Relaxed point defects in In2SnCdN4 (Pmc21)

Each is one defect in a periodic cell, named by the atoms that it adds and removes. Nearby atoms may have rearranged, and its site needn't be the most stable one. Unless it was free, the lattice is the bulk crystal's, which may come from another functional.

One Sn vacancy (Cd16In32N64Sn15, charge -1, atomic moments summing to 2.1 μB), relaxed in r2SCAN+rVV10:
127
Lattice="-7.1101 0 11.4686 -7.1101 0 -11.4686 -7.1101 -12.1359 0" pbc="T T T"
N -12.299 -8.099 -9.297
N -9.005 -2.068 -9.287
N -14.22 -11.218 -9.238
N -10.662 -5.017 -9.206
In -12.434 -6.08 -8.598
In -8.896 -6.086 -8.594
Sn -10.667 -3.052 -8.588
N -15.888 -12.102 -6.467
N -12.549 -12.103 -6.462
N -10.666 -9.148 -6.523
N -10.668 -3.089 -6.521
N -12.561 -6.023 -6.442
N -8.77 -6.025 -6.442
N -14.221 -8.995 -6.335
N -7.11 -2.937 -6.304
In -15.994 -10.075 -5.742
In -12.447 -10.074 -5.741
Sn -14.22 -7.026 -5.726
Cd -10.667 -7.028 -5.735
In -12.443 -3.997 -5.719
In -8.893 -3.999 -5.712
Cd -10.664 -0.96 -5.744
Sn -7.109 -0.947 -5.743
N -14.218 -6.937 -3.661
N -7.108 -6.937 -3.664
N -7.107 -0.864 -3.674
N -16.115 -10.084 -3.583
N -12.323 -10.084 -3.582
N -9.016 -10.082 -3.592
N -12.322 -4.016 -3.567
N -9.01 -4.018 -3.561
N -5.206 -4.017 -3.56
N -10.663 -7.112 -3.479
N -10.669 -1.045 -3.489
N -3.54 -1.045 -3.484
In -16.009 -12.115 -2.869
In -12.424 -12.116 -2.87
Cd -14.219 -9.076 -2.871
Sn -10.665 -9.083 -2.866
Cd -7.11 -9.096 -2.864
In -8.891 -6.052 -2.85
In -5.324 -6.051 -2.851
In -12.431 -6.046 -2.861
Sn -10.667 -3.009 -2.853
Cd -7.108 -2.996 -2.866
Sn -3.547 -3.009 -2.853
In -8.864 -12.094 -2.846
N -17.756 -9.034 -0.802
N -10.682 -9.034 -0.802
N -10.666 -2.997 -0.787
N -3.548 -2.996 -0.786
N -12.361 -0.154 -0.769
N -7.109 -9.026 -0.67
N -15.879 -6.112 -0.709
N -12.56 -6.111 -0.709
N -8.779 -6.106 -0.699
N -5.437 -6.107 -0.699
N -1.82 -0.136 -0.745
N -8.769 -0.039 -0.715
N -5.444 -0.039 -0.716
N -14.219 -9.205 -0.591
N -14.219 -3.163 -0.59
N -7.107 -3.134 -0.584
Sn -14.217 -11.185 -0.002
Cd -17.779 -11.142 0.011
Cd -10.65 -11.145 0.006
In -8.892 -8.168 0.023
In -5.326 -8.169 0.023
In -15.994 -8.137 0.012
In -12.444 -8.137 0.011
Sn -14.219 -5.125 0.014
Cd -10.665 -5.113 0.004
Sn -7.108 -5.119 0.005
Cd -3.552 -5.112 0.004
In -12.464 -2.094 0.034
In -8.895 -2.068 0.003
In -5.32 -2.067 0.004
In -1.753 -2.086 0.033
N -14.219 -11.262 2.062
N -14.22 -5.197 2.078
N -7.109 -5.191 2.072
N -16.111 -8.114 2.166
N -12.327 -8.114 2.165
N -9.029 -8.098 2.171
N -12.324 -2.066 2.181
N -9.008 -2.051 2.16
N -5.21 -2.051 2.161
N -17.753 -11.077 2.265
N -10.686 -11.077 2.264
N -10.667 -5.015 2.263
Cd -7.11 -9.11 2.82
In -12.433 -0.011 2.817
In -1.786 -0.012 2.809
Sn -17.769 -9.114 2.881
Cd -14.22 -9.134 2.865
Sn -10.669 -9.115 2.879
In -12.433 -6.086 2.874
In -8.896 -6.079 2.871
Cd -14.22 -3.067 2.891
Sn -10.663 -3.05 2.882
Cd -7.11 -3.061 2.862
In -8.89 -0.021 2.862
In -5.327 -0.021 2.864
N -10.664 -9.149 4.944
N -10.662 -3.088 4.949
N -15.877 -12.096 5.012
N -12.562 -12.098 5.015
N -12.559 -6.024 5.026
N -8.768 -6.024 5.026
N -14.221 -8.999 5.142
N -7.111 -2.934 5.143
In -16.002 -10.07 5.735
In -12.439 -10.069 5.733
Sn -14.22 -7.023 5.746
Cd -10.665 -7.029 5.733
Cd -10.662 -0.958 5.73
Sn -7.112 -0.956 5.735
In -12.437 -3.997 5.758
In -8.889 -3.999 5.751
N -7.109 -0.876 7.791
N -12.313 -10.079 7.875
N -9.004 -4.018 7.902
N -10.663 -7.112 7.989
In -12.459 -12.095 8.602
Sn -10.662 -9.083 8.603
In -8.895 -6.047 8.607
Cd -7.108 -2.996 8.608

One In vacancy (Cd16In31N64Sn16, charge -3), loosely relaxed in r2SCAN+rVV10:
127
Lattice="-7.1101 0 11.4686 -7.1101 0 -11.4686 -7.1101 -12.1359 0" pbc="T T T"
N -14.227 -11.29 -9.403
N -12.331 -8.127 -9.251
N -9.012 -2.061 -9.296
N -10.658 -5.016 -9.203
In -12.438 -6.143 -8.668
Sn -10.708 -9.093 -8.614
Sn -10.67 -3.063 -8.593
N -15.883 -12.106 -6.457
N -10.636 -9.176 -6.514
N -12.562 -6.012 -6.458
N -10.666 -3.081 -6.52
N -12.561 -12.099 -6.439
N -8.768 -6.03 -6.449
N -14.224 -9.004 -6.342
N -7.114 -2.938 -6.317
Cd -10.679 -7.047 -5.764
In -15.995 -10.065 -5.744
In -12.435 -10.052 -5.74
Sn -14.21 -7.029 -5.745
In -12.441 -4.008 -5.725
In -8.895 -4.009 -5.719
Cd -10.664 -0.959 -5.729
Sn -7.114 -0.957 -5.722
N -14.22 -6.936 -3.673
N -7.107 -6.936 -3.675
N -7.116 -0.876 -3.657
N -16.116 -10.091 -3.611
N -12.321 -10.08 -3.575
N -8.99 -10.086 -3.568
N -12.32 -4.014 -3.565
N -9.01 -4.019 -3.566
N -5.21 -4.023 -3.584
N -10.661 -7.116 -3.491
N -10.665 -1.047 -3.472
N -3.549 -1.05 -3.473
In -16.011 -12.093 -2.851
In -12.434 -12.11 -2.865
Cd -14.238 -9.077 -2.862
Sn -10.649 -9.086 -2.86
In -12.432 -6.054 -2.87
In -8.884 -6.059 -2.853
In -8.887 -12.107 -2.841
Sn -17.772 -9.084 -2.807
Cd -7.056 -9.05 -2.785
In -5.32 -6.077 -2.796
Sn -10.663 -3.012 -2.849
Cd -7.099 -3.017 -2.842
Sn -3.564 -3.025 -2.849
N -17.732 -9.08 -0.81
N -10.668 -9.03 -0.797
N -10.676 -2.975 -0.784
N -3.557 -2.99 -0.786
N -15.874 -6.103 -0.714
N -12.556 -6.098 -0.714
N -8.783 -6.088 -0.704
N -5.445 -6.057 -0.721
N -12.578 -0.054 -0.701
N -1.664 -0.075 -0.696
N -8.79 -0.029 -0.699
N -5.453 -0.033 -0.709
N -14.219 -9.188 -0.58
N -7.157 -9.224 -0.612
N -14.218 -3.141 -0.577
N -7.139 -3.107 -0.569
Sn -14.235 -11.166 -0.001
Cd -10.65 -11.158 -0.027
Cd -17.83 -11.089 0.001
Sn -7.115 -11.127 -0.007
In -16.07 -8.144 0.001
In -12.441 -8.135 -0.003
In -8.825 -8.14 -0.009
Cd -3.601 -5.176 -0.007
Sn -14.226 -5.119 0.006
Cd -10.657 -5.104 -0.001
Sn -7.068 -5.13 -0.013
In -12.451 -2.057 0.021
In -8.902 -2.05 0.019
In -5.339 -2.076 0.001
In -1.788 -2.084 0.014
N -14.218 -11.269 2.067
N -14.221 -5.197 2.072
N -7.115 -5.166 2.068
N -10.665 -11.087 2.244
N -16.107 -8.126 2.169
N -12.324 -8.118 2.155
N -9.016 -8.105 2.155
N -12.326 -2.053 2.178
N -9.013 -2.042 2.177
N -5.208 -2.046 2.163
N -17.771 -11.089 2.276
N -10.666 -5.015 2.262
Cd -7.068 -9.11 2.777
Cd -14.228 -9.13 2.854
Sn -10.657 -9.114 2.852
In -16.015 -6.103 2.861
In -12.434 -6.092 2.861
In -8.879 -6.084 2.854
Cd -14.226 -3.069 2.873
Cd -7.109 -3.066 2.864
Sn -10.665 -3.049 2.88
In -12.436 -0.005 2.865
In -8.902 -0.005 2.871
In -5.321 -0.017 2.859
In -1.783 -0.023 2.854
N -10.664 -9.16 4.915
N -10.663 -3.086 4.946
N -15.87 -12.101 5.027
N -12.557 -12.097 5.015
N -12.561 -6.03 5.009
N -8.769 -6.028 5.016
N -14.207 -9.004 5.134
N -7.11 -2.931 5.153
In -12.428 -10.064 5.746
Sn -14.218 -7.029 5.744
Cd -10.665 -7.042 5.728
In -12.439 -4.009 5.75
In -8.889 -4.007 5.75
Cd -10.662 -0.958 5.739
Sn -7.103 -0.956 5.749
In -15.985 -10.068 5.755
N -7.102 -0.872 7.811
N -12.304 -10.088 7.876
N -9.007 -4.018 7.902
N -10.666 -7.123 7.961
In -12.431 -12.094 8.625
In -8.91 -6.063 8.604
Cd -7.111 -3.002 8.614

One In vacancy (Cd16In31N64Sn16, charge -2, atomic moments summing to 0.7 μB), loosely relaxed in r2SCAN+rVV10:
127
Lattice="-7.1101 0 11.4686 -7.1101 0 -11.4686 -7.1101 -12.1359 0" pbc="T T T"
N -14.226 -11.288 -9.397
N -9.012 -2.059 -9.297
N -12.336 -8.143 -9.216
N -10.657 -5.018 -9.205
In -12.435 -6.137 -8.668
Sn -10.694 -9.105 -8.606
Sn -10.67 -3.062 -8.592
N -15.884 -12.101 -6.451
N -10.637 -9.175 -6.513
N -12.561 -6.017 -6.467
N -10.666 -3.083 -6.522
N -12.561 -12.099 -6.437
N -8.769 -6.029 -6.446
N -14.224 -9.006 -6.334
N -7.114 -2.935 -6.318
Cd -10.678 -7.045 -5.761
In -15.998 -10.064 -5.738
In -12.434 -10.055 -5.738
Sn -14.209 -7.029 -5.745
In -12.441 -4.01 -5.729
In -8.894 -4.006 -5.72
Cd -10.665 -0.962 -5.731
Sn -7.114 -0.955 -5.722
N -14.218 -6.937 -3.674
N -7.111 -6.936 -3.678
N -7.116 -0.873 -3.657
N -16.118 -10.085 -3.596
N -12.319 -10.081 -3.575
N -8.992 -10.086 -3.566
N -12.321 -4.015 -3.57
N -9.01 -4.017 -3.567
N -5.212 -4.013 -3.587
N -10.664 -7.117 -3.491
N -10.666 -1.047 -3.474
N -3.55 -1.048 -3.472
In -16.012 -12.098 -2.856
In -12.434 -12.111 -2.866
Cd -14.229 -9.074 -2.864
Sn -10.653 -9.085 -2.86
In -12.432 -6.052 -2.87
In -8.891 -6.055 -2.861
Sn -10.665 -3.013 -2.853
Sn -3.561 -3.022 -2.854
In -8.888 -12.11 -2.846
Sn -17.779 -9.077 -2.831
Cd -7.065 -9.051 -2.814
In -5.325 -6.064 -2.837
Cd -7.104 -3.01 -2.85
N -17.671 -9.115 -0.815
N -10.673 -9.036 -0.796
N -5.433 -5.991 -0.751
N -10.676 -2.974 -0.787
N -3.557 -2.989 -0.787
N -15.869 -6.1 -0.717
N -12.556 -6.099 -0.715
N -8.788 -6.091 -0.711
N -12.578 -0.053 -0.705
N -1.664 -0.066 -0.698
N -8.79 -0.027 -0.701
N -5.455 -0.037 -0.71
N -14.215 -9.192 -0.583
N -7.208 -9.241 -0.638
N -14.22 -3.137 -0.581
N -7.135 -3.112 -0.575
Sn -14.231 -11.169 0.004
Cd -10.656 -11.162 -0.02
Cd -17.829 -11.123 0.016
Sn -7.111 -11.143 0.004
In -16.031 -8.127 0.018
In -12.441 -8.131 0.003
In -8.856 -8.131 0.003
Cd -3.574 -5.157 0
Sn -14.22 -5.113 0.008
Cd -10.663 -5.1 -0.001
Sn -7.093 -5.126 -0.005
In -12.45 -2.061 0.02
In -8.904 -2.054 0.018
In -5.339 -2.075 0.005
In -1.785 -2.079 0.017
N -14.218 -11.269 2.069
N -14.22 -5.196 2.072
N -7.114 -5.175 2.068
N -10.666 -11.087 2.247
N -16.106 -8.125 2.176
N -12.324 -8.118 2.158
N -9.017 -8.108 2.161
N -12.325 -2.052 2.175
N -9.011 -2.045 2.174
N -5.209 -2.049 2.163
N -17.769 -11.095 2.278
N -10.665 -5.016 2.26
Cd -7.084 -9.12 2.797
Cd -14.222 -9.133 2.861
Sn -10.661 -9.116 2.86
In -16.011 -6.098 2.867
In -12.433 -6.09 2.863
In -8.883 -6.084 2.86
Cd -14.225 -3.067 2.873
Cd -7.109 -3.067 2.865
Sn -10.666 -3.05 2.878
In -12.436 -0.01 2.872
In -8.897 -0.012 2.875
In -5.322 -0.019 2.862
In -1.787 -0.023 2.861
N -10.664 -9.159 4.924
N -10.663 -3.085 4.944
N -15.871 -12.102 5.03
N -12.557 -12.099 5.017
N -12.56 -6.029 5.012
N -8.769 -6.028 5.019
N -14.207 -9.004 5.138
N -7.11 -2.934 5.15
In -12.43 -10.067 5.744
Sn -14.218 -7.028 5.739
Cd -10.665 -7.039 5.725
In -12.44 -4.004 5.742
In -8.889 -4.005 5.747
Cd -10.662 -0.959 5.738
Sn -7.103 -0.959 5.748
In -15.984 -10.07 5.753
N -7.105 -0.874 7.811
N -12.309 -10.09 7.88
N -9.008 -4.017 7.901
N -10.665 -7.117 7.966
In -12.433 -12.102 8.619
In -8.903 -6.057 8.6
Cd -7.11 -3.004 8.61

One interstitial N atom (Cd16In32N65Sn16, charge +1, atomic moments summing to 1.5 μB), loosely relaxed in r2SCAN+rVV10:
129
Lattice="-7.1101 0 11.4686 -7.1101 0 -11.4686 -7.1101 -12.1359 0" pbc="T T T"
N -14.221 -11.276 -9.408
N -12.325 -8.124 -9.282
N -8.997 -2.055 -9.281
N -10.663 -5.022 -9.207
Cd -14.214 -9.133 -8.564
In -12.43 -6.085 -8.584
In -8.901 -6.088 -8.578
Sn -10.663 -3.06 -8.584
In -8.895 -0.032 -8.565
Sn -10.663 -9.099 -8.549
Cd -7.142 -3.106 -8.526
N -12.56 -12.095 -6.479
N -10.666 -9.138 -6.491
N -10.659 -3.09 -6.518
N -15.872 -12.096 -6.425
N -12.552 -6.03 -6.432
N -8.771 -6.014 -6.43
N -14.22 -9.011 -6.3
N -7.105 -2.94 -6.273
Cd -10.643 -0.978 -5.75
In -16.003 -10.068 -5.711
In -12.438 -10.082 -5.72
Sn -14.205 -7.033 -5.709
Cd -10.66 -7.019 -5.712
In -12.431 -4.004 -5.714
In -8.89 -3.994 -5.694
Sn -7.092 -0.955 -5.722
N -7.101 -6.934 -3.657
N -7.098 -0.874 -3.66
N -16.12 -10.096 -3.557
N -12.313 -10.097 -3.564
N -8.998 -10.09 -3.556
N -14.205 -6.95 -3.648
N -12.321 -4.022 -3.558
N -10.655 -7.119 -3.455
N -9.006 -4.014 -3.547
N -5.2 -4.023 -3.541
N -10.644 -1.063 -3.459
N -3.549 -1.062 -3.483
In -15.984 -12.121 -2.856
In -12.422 -12.128 -2.865
In -8.9 -12.126 -2.884
Cd -14.211 -9.083 -2.864
Sn -10.66 -9.089 -2.851
Cd -7.109 -9.059 -2.872
In -5.314 -6.055 -2.852
In -8.885 -6.048 -2.861
Cd -7.101 -3.005 -2.854
In -12.426 -6.054 -2.849
Cd -14.198 -2.997 -2.842
Sn -10.668 -3.034 -2.835
Sn -3.537 -3.024 -2.848
N -19.992 -11.937 -1.026
N -17.781 -9.014 -0.801
N -10.667 -9.049 -0.781
N -10.622 -3.062 -0.771
N -3.537 -2.989 -0.781
N -15.888 -6.107 -0.714
N -12.561 -6.111 -0.695
N -8.752 -6.093 -0.715
N -5.444 -6.121 -0.701
N -8.709 -0.073 -0.71
N -5.437 -0.064 -0.718
N -1.741 -0.054 -0.719
N -14.225 -9.212 -0.579
N -7.154 -9.128 -0.589
N -14.212 -3.147 -0.559
N -7.1 -3.138 -0.572
N -12.062 -0.313 -0.171
Sn -14.175 -11.191 0.016
Cd -10.724 -11.164 0.016
In -15.989 -8.112 0.018
In -12.447 -8.142 0.016
In -8.928 -8.078 0.028
In -5.337 -8.136 0.04
Cd -10.64 -5.184 0.033
Sn -14.237 -5.142 0.023
Sn -7.095 -5.114 0.018
Cd -3.56 -5.108 0.004
In -8.883 -2.088 0.038
In -5.316 -2.083 0.019
In -1.777 -2.076 0.041
Cd -17.46 -10.993 0.111
Sn -7.368 -11.039 0.051
In -12.378 -2.421 0.202
N -14.2 -11.268 2.079
N -14.222 -5.211 2.082
N -7.104 -5.203 2.079
N -16.125 -8.112 2.168
N -12.317 -8.12 2.168
N -8.994 -8.121 2.177
N -9.009 -2.05 2.189
N -5.201 -2.05 2.171
N -17.746 -11.068 2.315
N -10.649 -11.089 2.269
N -10.648 -5.035 2.287
N -12.321 -2.139 2.299
In -12.409 -0.046 2.816
Cd -14.225 -9.127 2.858
Sn -10.656 -9.116 2.875
In -12.43 -6.093 2.885
In -8.875 -6.096 2.902
Cd -7.097 -3.073 2.863
In -8.871 -0.023 2.892
In -5.308 -0.026 2.887
Sn -10.618 -3.086 2.961
N -10.653 -9.144 4.938
N -15.885 -12.085 5.033
N -12.554 -12.092 5.049
N -12.555 -6.017 5.034
N -8.753 -6.033 5.049
N -10.63 -3.101 5.012
N -14.238 -8.979 5.135
N -7.097 -2.947 5.138
In -12.451 -10.022 5.688
Sn -14.219 -7.007 5.748
Cd -10.661 -7.02 5.732
Cd -10.677 -0.956 5.728
Sn -7.127 -0.973 5.708
In -15.999 -10.057 5.759
In -12.429 -4 5.778
In -8.855 -4.014 5.789
N -12.322 -10.033 7.842
N -7.126 -0.89 7.771
N -8.977 -4.02 7.934
N -10.655 -7.112 7.99
In -12.415 -12.093 8.31
Sn -10.661 -9.075 8.599
In -8.884 -6.059 8.602

One interstitial N atom (Cd16In32N65Sn16, charge +3), loosely relaxed in r2SCAN+rVV10:
129
Lattice="-7.1101 0 11.4686 -7.1101 0 -11.4686 -7.1101 -12.1359 0" pbc="T T T"
N -14.239 -11.273 -9.436
N -12.343 -8.093 -9.312
N -9.007 -2.038 -9.31
N -10.665 -5.006 -9.212
In -12.459 -11.918 -8.554
Cd -14.225 -9.124 -8.609
Sn -10.665 -9.014 -8.571
In -12.432 -6.08 -8.606
In -8.899 -6.081 -8.605
Sn -10.666 -3.045 -8.592
Cd -7.302 -3.186 -8.519
N -15.871 -12.09 -6.456
N -12.545 -12.103 -6.45
N -10.666 -9.128 -6.512
N -12.567 -6.017 -6.458
N -8.763 -6.017 -6.457
N -10.666 -3.074 -6.527
N -14.211 -9.009 -6.339
N -7.078 -2.929 -6.34
Cd -10.665 -0.944 -5.752
In -16.001 -10.055 -5.74
In -12.433 -10.046 -5.707
Sn -14.204 -7.04 -5.717
Cd -10.666 -7.002 -5.73
In -12.437 -4.003 -5.725
In -8.898 -4.004 -5.723
Sn -7.112 -0.948 -5.729
N -14.215 -6.938 -3.66
N -7.113 -6.938 -3.66
N -7.107 -0.876 -3.672
N -16.117 -10.062 -3.593
N -12.321 -10.09 -3.571
N -9.008 -10.089 -3.569
N -12.342 -4.016 -3.585
N -8.986 -4.015 -3.583
N -10.664 -7.109 -3.481
N -5.223 -4.033 -3.496
N -3.553 -1.06 -3.476
N -10.663 -1.039 -3.495
In -16.007 -12.083 -2.914
In -12.427 -12.117 -2.873
In -8.9 -12.117 -2.872
Cd -14.217 -9.071 -2.876
Sn -10.665 -9.079 -2.87
Cd -7.11 -9.07 -2.875
In -8.896 -6.05 -2.868
In -12.432 -6.049 -2.868
Sn -10.665 -3.02 -2.939
Cd -7.103 -2.997 -2.864
In -16.002 -6.077 -2.834
In -5.326 -6.077 -2.833
Sn -3.554 -3.019 -2.841
N -10.663 -3 -0.863
N -17.774 -9.03 -0.802
N -10.665 -9.048 -0.808
N -3.554 -2.982 -0.778
N -19.666 -12.134 -0.749
N -15.883 -12.134 -0.747
N -15.878 -6.103 -0.685
N -12.549 -6.097 -0.711
N -8.782 -6.098 -0.711
N -5.453 -6.104 -0.685
N -5.446 -0.041 -0.725
N -1.664 -0.041 -0.724
N -14.22 -9.19 -0.6
N -7.109 -9.191 -0.6
N -14.237 -3.136 -0.557
N -7.09 -3.137 -0.556
In -8.855 -2.045 -0.251
In -12.473 -2.046 -0.248
Sn -14.206 -11.164 -0.034
Cd -10.665 -11.163 -0.024
Sn -7.122 -11.165 -0.034
Cd -17.776 -11.135 -0.013
In -15.999 -8.136 0.003
In -12.435 -8.136 -0.018
In -8.894 -8.137 -0.017
In -5.331 -8.138 0.003
Sn -14.21 -5.123 0.004
Cd -10.665 -5.097 -0.018
Sn -7.121 -5.124 0.004
Cd -3.556 -5.103 -0.003
In -5.312 -2.05 0.005
In -1.797 -2.051 0.004
N -10.65 -1.411 1.536
N -14.197 -11.268 2.033
N -11.782 -1.891 2.006
N -9.53 -1.894 2.029
N -12.323 -8.161 2.134
N -9.006 -8.161 2.134
N -14.184 -5.182 2.073
N -7.147 -5.181 2.073
N -10.664 -11.103 2.234
N -16.096 -8.093 2.157
N -5.212 -2.037 2.159
N -17.773 -10.972 2.266
N -10.665 -5.151 2.264
In -15.976 -11.911 2.917
Cd -14.215 -9.121 2.86
Sn -10.664 -9.143 2.858
In -12.474 -6.188 2.896
In -8.856 -6.187 2.896
Cd -6.923 -3.181 2.945
In -5.313 -0.009 2.87
In -1.795 -0.01 2.869
Sn -10.67 -3.378 3.177
N -10.665 -9.154 4.919
N -15.895 -12.101 5.02
N -12.569 -12.09 5.013
N -12.566 -6.047 5.034
N -8.764 -6.047 5.034
N -14.23 -9.009 5.13
N -7.145 -2.928 5.127
N -10.668 -3.146 5.153
In -12.44 -10.055 5.729
Cd -10.666 -7.05 5.745
Sn -7.109 -0.947 5.739
In -16.008 -10.045 5.763
Sn -14.236 -7.04 5.751
Cd -10.665 -0.953 5.756
In -12.501 -4.068 5.857
In -8.833 -4.067 5.854
N -7.111 -0.876 7.796
N -12.322 -10.062 7.875
N -10.664 -7.109 7.994
N -8.996 -4.034 7.97
In -12.43 -12.084 8.554
Sn -10.665 -9.077 8.601
Cd -7.115 -2.998 8.602

One interstitial N atom (Cd16In32N65Sn16, charge -1), loosely relaxed in r2SCAN+rVV10:
129
Lattice="-7.1101 0 11.4686 -7.1101 0 -11.4686 -7.1101 -12.1359 0" pbc="T T T"
N -14.209 -11.253 -9.383
N -12.305 -8.092 -9.279
N -10.771 -4.926 -9.312
N -8.995 -2.03 -9.305
Cd -14.211 -9.117 -8.598
In -8.886 0 -8.593
N -9.134 -6.686 -6.937
N -12.533 -12.096 -6.455
N -10.679 -9.222 -6.532
N -12.58 -5.994 -6.453
N -10.657 -3.086 -6.542
N -15.862 -12.09 -6.439
N -14.21 -8.986 -6.315
N -7.051 -2.891 -6.321
N -8.45 -5.924 -6.168
In -15.987 -10.062 -5.726
In -12.458 -10.099 -5.72
Sn -14.236 -7.007 -5.724
In -12.428 -3.977 -5.706
In -8.858 -3.809 -5.685
Cd -10.65 -0.95 -5.732
Sn -7.077 -0.922 -5.719
Cd -10.941 -7.213 -5.648
N -14.186 -6.919 -3.661
N -7.079 -0.853 -3.658
N -16.097 -10.074 -3.574
N -12.29 -10.072 -3.573
N -8.979 -10.069 -3.557
N -12.293 -4.007 -3.559
N -8.972 -4.006 -3.557
N -10.627 -7.108 -3.464
N -7.019 -6.982 -3.499
N -5.19 -4.005 -3.545
N -10.63 -1.047 -3.476
N -3.527 -1.021 -3.488
In -19.512 -12.123 -2.851
In -15.978 -12.102 -2.86
In -12.404 -12.098 -2.852
Cd -14.19 -9.063 -2.891
In -15.968 -6.028 -2.852
In -8.85 -6.041 -2.853
Sn -3.528 -2.983 -2.868
Sn -10.637 -9.086 -2.833
In -12.405 -6.031 -2.844
Sn -10.639 -3.009 -2.839
Cd -7.077 -2.974 -2.837
N -17.787 -9.053 -0.813
N -10.651 -9.033 -0.773
N -10.647 -2.974 -0.779
N -3.54 -2.927 -0.807
N -15.87 -6.097 -0.682
N -12.539 -6.103 -0.7
N -8.765 -6.095 -0.701
N -5.445 -6.097 -0.661
N -12.545 -0.036 -0.702
N -8.754 -0.026 -0.708
N -5.43 -0.022 -0.704
N -1.643 -0.022 -0.709
N -14.181 -9.204 -0.623
N -14.205 -3.119 -0.584
N -7.098 -3.118 -0.573
N -7.094 -9.195 -0.533
In -15.98 -8.183 -0.087
Cd -3.571 -5.038 -0.094
Cd -17.762 -11.169 -0.002
Sn -14.203 -11.169 0.011
Cd -10.646 -11.161 0.008
Sn -7.093 -11.179 0.026
In -12.431 -8.13 0.027
In -8.876 -8.122 0.03
In -5.311 -8.126 0.036
Sn -14.189 -5.093 -0.004
Cd -10.651 -5.093 0.018
Sn -7.112 -5.093 0.024
In -12.423 -2.059 0.02
In -8.877 -2.05 0.023
In -5.321 -2.045 0.014
In -1.762 -2.046 0.01
N -16.119 -8.171 2.049
N -14.219 -11.22 2.076
N -14.256 -5.198 2.076
N -7.138 -5.171 2.083
N -12.325 -8.105 2.181
N -9.002 -8.097 2.181
N -12.324 -2.05 2.17
N -9.005 -2.034 2.174
N -5.22 -2.006 2.165
N -17.771 -11.083 2.254
N -10.652 -11.066 2.265
N -10.699 -5.009 2.276
In -16.157 -6.079 2.459
In -12.435 -12.115 2.861
Sn -17.761 -9.116 2.868
Cd -14.237 -9.08 2.892
Sn -10.659 -9.1 2.885
In -12.465 -6.084 2.895
In -8.918 -6.063 2.872
In -5.35 -6.055 2.862
Cd -14.221 -3.059 2.871
Sn -10.663 -3.038 2.885
Cd -7.104 -3.04 2.876
Sn -3.563 -2.998 2.859
In -12.424 -0.017 2.863
In -8.884 0.001 2.871
N -15.849 -12.059 5.024
N -12.533 -12.11 5.014
N -10.652 -9.142 4.953
N -8.757 -5.991 5.023
N -10.645 -3.063 4.954
N -12.496 -6.01 5.057
N -14.162 -9.013 5.178
N -7.09 -2.917 5.155
Cd -10.63 -0.933 5.725
Sn -7.094 -0.939 5.745
In -12.395 -10.113 5.752
In -15.976 -10.034 5.76
Cd -10.591 -7.029 5.75
In -12.404 -3.974 5.775
In -8.871 -3.969 5.755
Sn -13.951 -7.137 5.951
N -7.08 -0.859 7.807
N -12.299 -10.097 7.899
N -8.985 -4.001 7.908
N -10.626 -7.103 8.004
In -15.974 -12.106 8.606
Sn -10.653 -9.081 8.596
Cd -7.085 -2.985 8.606
Cd -14.185 -9.131 8.683
In -12.359 -6.017 8.681
